Relaxed surfaces of W2Ti2C3 (R-3m)

Miller indices refer to the conventional cell with roughly a = 3.0 Å, c = 29.4 Å. A slab's termination, or an adsorbate's site, needn't be the most stable one. Unless it was free, the lattice is the bulk crystal's, which may come from another functional.

A (10-17) slab (15 C, 10 Ti and 10 W atoms), relaxed in r2SCAN:
35
Lattice="3.0232 0 0 -1.5116 11.5352 0 0 0 24.1059" pbc="T T F"
C 1.512 0.028 7.434
C 1.512 3.149 7.549
Ti 0 1.625 7.611
C 1.512 6.278 7.647
Ti 0.001 4.648 7.726
W 1.512 10.158 7.661
W 0.001 7.669 7.916
W 1.512 0.048 9.66
C 0.001 1.514 9.694
Ti 1.512 3.049 9.754
C 0 4.577 9.789
C 0 7.643 9.933
Ti 1.512 6.075 9.952
W 1.511 9.137 10.068
W 0.001 1.453 11.824
C 1.512 2.906 11.905
Ti 0.001 4.455 11.979
C 1.512 5.989 12.053
Ti -0.001 7.523 12.127
C 1.511 9.071 12.201
W -0.001 10.524 12.282
W 1.512 2.84 14.038
C 0 4.334 14.173
Ti 1.511 5.903 14.154
C 0 7.4 14.317
W -0.001 0.395 14.446
Ti 1.511 8.928 14.352
C -0.001 10.463 14.412
W -0.001 4.309 16.19
W 1.511 1.82 16.444
Ti -0.001 7.33 16.38
C 1.511 5.699 16.459
Ti 0 10.353 16.495
C 1.511 8.828 16.557
C 0 0.415 16.672

A (1 0 -1 10) slab (18 C, 12 Ti and 12 W atoms), relaxed in r2SCAN:
42
Lattice="3.0232 0 0 0 13.1113 0 0 0 25.578" pbc="T T F"
C 1.512 1.296 7.456
W 0 2.665 7.527
Ti 0 12.804 7.805
C 1.512 11.325 7.863
C 1.512 8.25 8.249
Ti 0 9.841 8.179
W 0 6.903 8.68
W 1.512 4.538 9.274
C 0 3.01 9.482
Ti 1.512 1.453 9.75
C 0 13.078 9.866
Ti 1.512 11.571 10.078
C 0 10.064 10.266
W 1.512 8.626 10.457
W 0 6.248 11.223
C 1.512 4.782 11.362
Ti 0 3.244 11.609
C 1.512 1.736 11.817
Ti 0 0.225 12.033
C 1.512 11.796 12.225
W 0 10.359 12.386
W 1.512 7.981 13.192
C 0 6.543 13.353
Ti 1.512 5.003 13.545
C 0 3.492 13.761
Ti 1.512 1.984 13.969
C 0 0.446 14.216
W 1.512 12.092 14.355
W 0 9.713 15.121
C 1.512 8.276 15.312
Ti 0 6.769 15.5
C 1.512 5.262 15.712
Ti 0 3.775 15.828
C 1.512 2.219 16.096
W 0 0.69 16.304
W 1.512 11.436 16.898
C 0 10.09 17.329
Ti 1.512 8.499 17.398
C 0 7.015 17.715
Ti 1.512 5.535 17.773
W 1.512 2.563 18.051
C 0 3.932 18.122
